Relaxed structures: BaCdOS

Films of BaCdOS with (11-20) faces were cut to different thicknesses. Each has the bulk's composition, and bare surfaces. Indices refer to the conventional cell of the ordered crystal (P63mc). The in-plane lattice was held at the bulk's, and all atoms relaxed.

The (11-20) surface of BaCdOS (P63mc), 4.2 Å film, relaxed in HSE06:
16
Lattice="12.5203 0 0 0 7.2739 0 0 0 15.0866" pbc="T T F"
S 8.507 1.212 6.434
S 2.247 6.062 6.434
Ba 0.124 1.262 6.527
Ba 6.385 6.012 6.527
O 11.695 3.427 6.972
O 5.435 3.847 6.972
Cd 9.663 3.248 7.18
Cd 3.403 4.026 7.18
Cd 3.403 0.389 7.907
Cd 9.663 6.885 7.907
O 5.435 0.21 8.115
O 11.695 7.064 8.115
Ba 6.385 2.375 8.559
Ba 0.124 4.899 8.559
S 2.247 2.425 8.653
S 8.507 4.849 8.653

The (11-20) surface of BaCdOS (P63mc), 4.2 Å film, relaxed in PBEsol:
16
Lattice="12.243 0 0 0 7.2281 0 0 0 15.0866" pbc="T T F"
S 8.301 1.213 6.429
S 2.18 6.015 6.429
Ba 0.122 1.271 6.51
Ba 6.243 5.957 6.51
O 11.462 3.449 6.943
O 5.341 3.779 6.943
Cd 9.439 3.236 7.19
Cd 3.318 3.992 7.19
Cd 3.318 0.378 7.897
Cd 9.439 6.85 7.897
O 5.341 0.165 8.144
O 11.462 7.063 8.144
Ba 6.243 2.343 8.576
Ba 0.122 4.885 8.576
S 2.18 2.401 8.658
S 8.301 4.827 8.658

The (11-20) surface of BaCdOS (P63mc), 4.2 Å film, relaxed in r2SCAN:
16
Lattice="12.4287 0 0 0 7.2995 0 0 0 15.0866" pbc="T T F"
S 8.45 1.224 6.418
S 2.235 6.075 6.418
Ba 0.113 1.28 6.499
Ba 6.327 6.019 6.499
O 11.621 3.472 6.955
O 5.406 3.828 6.955
Cd 9.586 3.268 7.183
Cd 3.372 4.031 7.183
Cd 3.372 0.381 7.904
Cd 9.586 6.918 7.904
O 5.406 0.178 8.131
O 11.621 7.122 8.131
Ba 6.327 2.37 8.588
Ba 0.113 4.93 8.588
S 2.235 2.426 8.668
S 8.45 4.874 8.668

The (11-20) surface of BaCdOS (P63mc), 6.3 Å film, relaxed in HSE06:
24
Lattice="12.5203 0 0 0 7.2739 0 0 0 17.1732" pbc="T T F"
S 8.757 0.998 6.402
S 2.497 6.276 6.402
Ba 12.385 1.078 6.482
Ba 6.125 6.195 6.482
O 11.713 3.349 6.752
O 5.453 3.925 6.752
Cd 9.665 3.223 6.913
Cd 3.405 4.051 6.913
Cd 3.304 0.015 8.587
O 11.735 0.007 8.587
S 2.338 2.452 8.587
Ba 6.329 2.47 8.587
Ba 0.069 4.804 8.587
S 8.598 4.822 8.587
O 5.475 7.267 8.587
Cd 9.564 7.259 8.587
Cd 9.665 3.223 10.26
Cd 3.405 4.051 10.26
O 11.713 3.349 10.421
O 5.453 3.925 10.421
Ba 12.385 1.078 10.691
Ba 6.125 6.195 10.691
S 8.757 0.998 10.771
S 2.497 6.276 10.771

The (11-20) surface of BaCdOS (P63mc), 6.3 Å film, relaxed in PBEsol:
24
Lattice="12.243 0 0 0 7.2281 0 0 0 17.1732" pbc="T T F"
S 8.569 1 6.404
S 2.448 6.228 6.404
Ba 12.105 1.088 6.482
Ba 5.984 6.14 6.482
O 11.477 3.366 6.751
O 5.355 3.862 6.751
Cd 9.439 3.214 6.967
Cd 3.317 4.014 6.967
Cd 9.332 0.012 8.587
O 11.502 0.034 8.587
S 2.245 2.399 8.587
Ba 6.201 2.422 8.587
Ba 0.08 4.806 8.587
S 8.367 4.83 8.587
Cd 3.21 7.216 8.587
O 5.38 7.194 8.587
Cd 9.439 3.214 10.207
Cd 3.317 4.014 10.207
O 11.477 3.366 10.422
O 5.355 3.862 10.422
Ba 12.105 1.088 10.691
Ba 5.984 6.14 10.691
S 8.569 1 10.769
S 2.448 6.228 10.769

The (11-20) surface of BaCdOS (P63mc), 6.3 Å film, relaxed in r2SCAN:
24
Lattice="12.4287 0 0 0 7.2995 0 0 0 17.1732" pbc="T T F"
S 8.689 1.021 6.397
S 2.475 6.278 6.397
Ba 12.305 1.105 6.466
Ba 6.091 6.195 6.466
O 11.635 3.392 6.741
O 5.421 3.907 6.741
Cd 9.588 3.248 6.935
Cd 3.374 4.051 6.935
Cd 9.487 0.011 8.587
O 11.658 0.04 8.587
S 2.302 2.429 8.587
Ba 6.283 2.444 8.587
Ba 0.069 4.856 8.587
S 8.516 4.87 8.587
Cd 3.272 7.289 8.587
O 5.444 7.26 8.587
Cd 9.588 3.248 10.238
Cd 3.374 4.051 10.238
O 11.635 3.392 10.432
O 5.421 3.907 10.432
Ba 12.305 1.105 10.707
Ba 6.091 6.195 10.707
S 8.689 1.021 10.776
S 2.475 6.278 10.776

The (11-20) surface of BaCdOS (P63mc), 8.3 Å film, relaxed in HSE06:
32
Lattice="12.5203 0 0 0 7.2739 0 0 0 19.2598" pbc="T T F"
S 8.665 1.064 6.408
S 2.405 6.21 6.408
Ba 12.463 1.109 6.474
Ba 6.203 6.165 6.474
O 11.718 3.334 6.821
O 5.458 3.94 6.821
Cd 9.673 3.209 7.016
Cd 3.413 4.065 7.016
Cd 9.59 0.001 8.499
O 11.724 0.034 8.523
O 5.464 7.24 8.523
Cd 3.329 7.272 8.499
S 2.384 2.425 8.599
Ba 6.28 2.415 8.566
S 8.644 4.849 8.599
Ba 0.02 4.859 8.566
Ba 0.02 1.222 10.694
S 8.644 1.212 10.661
O 5.464 3.603 10.737
O 11.724 3.671 10.737
S 2.384 6.062 10.661
Ba 6.28 6.052 10.694
Cd 3.329 3.635 10.76
Cd 9.59 3.638 10.76
Cd 3.413 0.428 12.244
Cd 9.673 6.846 12.244
O 5.458 0.303 12.439
O 11.718 6.971 12.439
Ba 6.203 2.528 12.785
Ba 12.463 4.746 12.785
S 2.405 2.573 12.852
S 8.665 4.701 12.852

The (11-20) surface of BaCdOS (P63mc), 8.3 Å film, relaxed in PBEsol:
32
Lattice="12.243 0 0 0 7.2281 0 0 0 19.2598" pbc="T T F"
S 8.491 1.047 6.422
S 2.369 6.181 6.422
Ba 12.16 1.091 6.475
Ba 6.039 6.137 6.475
O 11.489 3.332 6.809
O 5.368 3.896 6.809
Cd 9.454 3.185 7.063
Cd 3.333 4.043 7.063
Cd 9.355 0.016 8.533
O 11.487 0.049 8.546
Cd 3.233 7.212 8.533
O 5.366 7.18 8.546
S 2.306 2.395 8.6
Ba 6.15 2.387 8.569
Ba 0.028 4.841 8.569
S 8.427 4.833 8.6
Ba 0.028 1.227 10.691
S 8.427 1.219 10.66
Cd 3.233 3.598 10.727
O 5.366 3.566 10.714
Cd 9.355 3.63 10.727
O 11.487 3.663 10.714
S 2.306 6.009 10.66
Ba 6.15 6.001 10.691
Cd 3.333 0.429 12.196
Cd 9.454 6.799 12.196
O 5.368 0.282 12.451
O 11.489 6.946 12.451
Ba 6.039 2.523 12.785
S 2.369 2.567 12.837
S 8.491 4.661 12.837
Ba 12.16 4.705 12.785

The (11-20) surface of BaCdOS (P63mc), 8.3 Å film, relaxed in r2SCAN:
32
Lattice="12.4287 0 0 0 7.2995 0 0 0 19.2598" pbc="T T F"
S 8.612 1.07 6.398
Ba 12.361 1.112 6.443
S 2.397 6.23 6.398
Ba 6.147 6.188 6.443
O 11.645 3.357 6.802
O 5.431 3.942 6.802
Cd 9.6 3.218 7.033
Cd 3.386 4.081 7.033
Cd 9.509 0.016 8.51
O 11.646 0.051 8.522
O 5.432 7.248 8.522
Cd 3.295 7.283 8.51
S 2.362 2.419 8.595
Ba 6.232 2.408 8.565
Ba 0.018 4.891 8.565
S 8.576 4.88 8.595
Ba 0.018 1.241 10.695
S 8.576 1.231 10.665
O 5.432 3.598 10.738
O 11.646 3.701 10.738
S 2.362 6.069 10.665
Ba 6.232 6.058 10.695
Cd 3.295 3.633 10.75
Cd 9.509 3.666 10.75
Cd 3.386 0.431 12.226
Cd 9.6 6.868 12.226
O 5.431 0.292 12.458
O 11.645 7.007 12.458
Ba 6.147 2.538 12.817
Ba 12.361 4.761 12.817
S 2.397 2.58 12.862
S 8.612 4.72 12.862

The (11-20) surface of BaCdOS (P63mc), 10.4 Å film, relaxed in HSE06:
40
Lattice="12.5203 0 0 0 7.2739 0 0 0 21.3464" pbc="T T F"
S 8.703 1.052 6.404
S 2.443 6.222 6.404
Ba 12.43 1.094 6.462
Ba 6.17 6.18 6.462
O 11.716 3.329 6.827
O 5.456 3.945 6.827
Cd 9.671 3.219 7.023
Cd 3.411 4.055 7.023
Cd 3.328 0.011 8.524
O 11.731 0.014 8.527
Ba 6.336 2.413 8.545
Ba 0.076 4.861 8.545
O 5.47 7.26 8.527
Cd 9.588 7.263 8.524
S 2.33 2.407 8.577
S 8.591 4.867 8.577
S 8.773 1.214 10.673
Ba 12.396 1.256 10.673
Cd 3.346 3.576 10.673
O 5.459 3.563 10.673
Cd 9.606 3.698 10.673
O 11.72 3.711 10.673
Ba 6.136 6.018 10.673
S 2.512 6.06 10.673
Cd 3.328 0.011 12.823
O 11.731 0.014 12.819
S 2.33 2.407 12.77
Ba 6.336 2.413 12.802
Ba 0.076 4.861 12.802
S 8.591 4.867 12.77
O 5.47 7.26 12.819
Cd 9.588 7.263 12.823
Cd 9.671 3.219 14.323
Cd 3.411 4.055 14.323
O 11.716 3.329 14.52
O 5.456 3.945 14.52
S 8.703 1.052 14.943
Ba 12.43 1.094 14.884
S 2.443 6.222 14.943
Ba 6.17 6.18 14.884

The (11-20) surface of BaCdOS (P63mc), 10.4 Å film, relaxed in PBEsol:
40
Lattice="12.243 0 0 0 7.2281 0 0 0 21.3464" pbc="T T F"
S 8.523 1.043 6.421
S 2.402 6.185 6.421
Ba 12.138 1.082 6.466
Ba 6.017 6.146 6.466
O 11.487 3.328 6.829
O 5.366 3.9 6.829
Cd 9.453 3.196 7.09
Cd 3.332 4.032 7.09
Cd 3.235 0.003 8.544
O 11.496 0.026 8.54
O 5.374 7.202 8.54
Cd 9.357 7.225 8.544
S 2.251 2.377 8.595
Ba 6.205 2.384 8.561
Ba 0.083 4.844 8.561
S 8.373 4.851 8.595
S 8.565 1.211 10.673
Ba 12.122 1.257 10.673
Cd 3.245 3.544 10.673
O 5.355 3.527 10.673
Cd 9.367 3.684 10.673
O 11.476 3.702 10.673
S 2.443 6.017 10.673
Ba 6 5.971 10.673
Cd 3.235 0.003 12.803
O 11.496 0.026 12.806
S 2.251 2.377 12.751
Ba 6.205 2.384 12.786
Ba 0.083 4.844 12.786
S 8.373 4.851 12.751
O 5.374 7.202 12.806
Cd 9.357 7.225 12.803
Cd 9.453 3.196 14.256
Cd 3.332 4.032 14.256
O 11.487 3.328 14.517
O 5.366 3.9 14.517
S 8.523 1.043 14.925
Ba 12.138 1.082 14.881
Ba 6.017 6.146 14.881
S 2.402 6.185 14.925

The (11-20) surface of BaCdOS (P63mc), 10.4 Å film, relaxed in r2SCAN:
40
Lattice="12.4287 0 0 0 7.2995 0 0 0 21.3464" pbc="T T F"
S 8.647 1.059 6.391
Ba 12.336 1.099 6.429
S 2.433 6.24 6.391
Ba 6.121 6.201 6.429
O 11.643 3.353 6.802
O 5.428 3.946 6.802
Cd 9.599 3.228 7.041
Cd 3.385 4.072 7.041
Cd 3.295 0.001 8.524
O 11.653 0.029 8.517
Ba 6.286 2.408 8.538
Ba 0.072 4.891 8.538
O 5.439 7.271 8.517
Cd 9.509 7.298 8.524
S 2.307 2.404 8.574
S 8.521 4.896 8.574
S 8.699 1.225 10.673
Ba 12.313 1.267 10.673
Cd 3.308 3.583 10.673
O 5.423 3.567 10.673
Cd 9.522 3.717 10.673
O 11.638 3.732 10.673
Ba 6.099 6.032 10.673
S 2.484 6.075 10.673
Cd 3.295 0.001 12.822
O 11.653 0.029 12.829
S 2.307 2.404 12.772
Ba 6.286 2.408 12.808
Ba 0.072 4.891 12.808
S 8.521 4.896 12.772
O 5.439 7.271 12.829
Cd 9.509 7.298 12.822
Cd 9.599 3.228 14.305
Cd 3.385 4.072 14.305
O 11.643 3.353 14.544
O 5.428 3.946 14.544
Ba 12.336 1.099 14.918
Ba 6.121 6.201 14.918
S 8.647 1.059 14.955
S 2.433 6.24 14.955
